Relaxed structures from a DFT study of Ta substituting for Sc at the Σ5 (210)[001] symmetric tilt grain boundary in L12 Al3Sc

They can include metastable forms and reference structures, such as a clean host or a free molecule. Learned potentials proposed many of the starting structures, and made any amorphous part.

A bicrystal and its third vector (Al126Sc41Ta), relaxed in r2SCAN:
168
Lattice="12.2598 0 0 0 9.1379 -0.0133 0.0001 -0.0384 26.3819" pbc="T T T"
Al 2.042 1.535 0.21
Al 6.13 1.537 0.211
Al 10.217 1.535 0.21
Sc 0 8.48 0.868
Sc 4.089 8.476 0.867
Sc 8.17 8.476 0.867
Al 2.044 4.008 1.26
Al 6.13 4.009 1.264
Al 10.215 4.008 1.26
Al 0 2.274 1.919
Al 4.087 2.27 1.922
Al 8.172 2.27 1.922
Al 2.045 6.926 2.248
Al 10.214 6.926 2.248
Al 6.13 6.921 2.253
Al 2.043 0.464 2.855
Al 6.129 0.46 2.857
Al 10.216 0.464 2.855
Sc 0 5.028 2.961
Sc 4.087 5.025 2.968
Sc 8.172 5.025 2.968
Al 0 7.799 3.817
Al 4.088 7.793 3.826
Al 8.171 7.793 3.826
Al 2.042 3.204 3.875
Al 6.13 3.205 3.881
Al 10.217 3.204 3.875
Sc 0 1.391 4.737
Sc 4.086 1.39 4.736
Sc 8.173 1.39 4.736
Al 2.045 5.93 4.801
Al 6.13 5.925 4.812
Al 10.215 5.93 4.801
Al 2.046 8.696 5.635
Al 6.13 8.686 5.638
Al 10.213 8.696 5.635
Al 0 4.123 5.689
Al 4.091 4.12 5.703
Al 8.168 4.12 5.703
Al 2.044 2.29 6.589
Al 6.13 2.297 6.598
Al 10.215 2.29 6.589
Sc 0 6.867 6.573
Sc 4.082 6.861 6.6
Sc 8.177 6.862 6.6
Al 0 0.472 7.465
Al 4.079 0.468 7.478
Al 8.18 0.468 7.478
Al 2.041 5.038 7.548
Al 10.218 5.038 7.548
Al 6.13 5.031 7.562
Sc 0 3.214 8.434
Al 2.031 7.797 8.364
Al 6.13 7.787 8.38
Al 10.228 7.797 8.364
Sc 4.073 3.19 8.463
Sc 8.186 3.19 8.463
Al 2.028 1.378 9.302
Al 6.13 1.373 9.312
Al 10.231 1.378 9.302
Al 0 5.958 9.345
Al 4.057 5.922 9.376
Al 8.202 5.922 9.376
Ta 0 8.723 10.065
Sc 4.082 8.682 10.2
Sc 8.178 8.682 10.2
Al 2.024 4.134 10.332
Al 6.13 4.098 10.343
Al 10.235 4.134 10.332
Al 6.13 6.775 10.934
Al 1.975 6.867 10.951
Al 10.284 6.867 10.951
Al 0 2.246 11.215
Al 4.057 2.265 11.269
Al 8.202 2.265 11.269
Al 1.957 0.437 11.879
Al 10.302 0.437 11.879
Al 6.13 0.533 11.921
Sc 0 5.236 12.337
Sc 4.045 5.214 12.307
Sc 8.214 5.214 12.307
Al 2.019 2.952 12.95
Al 10.241 2.952 12.95
Al 6.13 3.001 12.973
Al 6.13 7.567 13.405
Al 2.072 7.528 13.464
Al 10.188 7.528 13.464
Sc 4.051 0.606 14.03
Sc 8.209 0.606 14.03
Sc 0 0.567 14.064
Al 6.13 5.095 14.437
Al 2.04 5.042 14.465
Al 10.22 5.042 14.465
Al 0 6.795 15.126
Al 4.087 6.807 15.125
Al 8.172 6.807 15.125
Al 6.13 2.14 15.423
Al 2.035 2.161 15.43
Al 10.224 2.161 15.43
Al 6.13 8.615 16.042
Al 2.047 8.617 16.063
Al 10.212 8.617 16.063
Sc 4.096 4.048 16.156
Sc 8.163 4.048 16.156
Sc 0 4.051 16.171
Al 0 1.281 17.021
Al 4.083 1.277 17.007
Al 8.176 1.277 17.007
Al 2.047 5.873 17.074
Al 6.129 5.874 17.073
Al 10.212 5.873 17.074
Sc 0 7.687 17.933
Sc 4.089 7.686 17.937
Sc 8.17 7.686 17.937
Al 2.046 3.144 18
Al 6.13 3.141 17.992
Al 10.213 3.144 18
Al 2.043 0.386 18.835
Al 6.13 0.386 18.83
Al 10.216 0.386 18.835
Al 0 4.957 18.896
Al 4.088 4.955 18.89
Al 8.171 4.955 18.89
Sc 0 2.215 19.788
Sc 4.088 2.211 19.785
Sc 8.171 2.211 19.785
Al 2.044 6.781 19.789
Al 6.13 6.782 19.79
Al 10.215 6.781 19.789
Al 2.044 4.041 20.741
Al 6.13 4.042 20.738
Al 10.215 4.041 20.741
Al 0 8.609 20.685
Al 4.087 8.608 20.685
Al 8.172 8.608 20.685
Al 2.043 1.281 21.574
Al 6.13 1.28 21.573
Al 10.216 1.281 21.574
Sc 0 5.88 21.645
Sc 4.087 5.878 21.645
Sc 8.172 5.878 21.645
Al 2.043 7.693 22.504
Al 6.13 7.693 22.503
Al 10.216 7.693 22.504
Al 0 3.148 22.556
Al 4.087 3.148 22.555
Al 8.173 3.148 22.555
Sc 0 0.38 23.418
Sc 4.086 0.379 23.415
Sc 8.173 0.379 23.415
Al 2.044 4.952 23.523
Al 6.13 4.952 23.523
Al 10.215 4.952 23.523
Al 2.044 2.277 24.129
Al 6.13 2.276 24.129
Al 10.215 2.277 24.129
Al 0 6.762 24.46
Al 4.087 6.762 24.457
Al 8.172 6.762 24.457
Al 2.044 8.5 25.121
Al 6.13 8.502 25.12
Al 10.215 8.5 25.121
Sc 0 3.831 25.51
Sc 4.088 3.83 25.513
Sc 8.171 3.83 25.513
Al 2.043 6.027 26.169
Al 6.13 6.029 26.17
Al 10.216 6.027 26.169
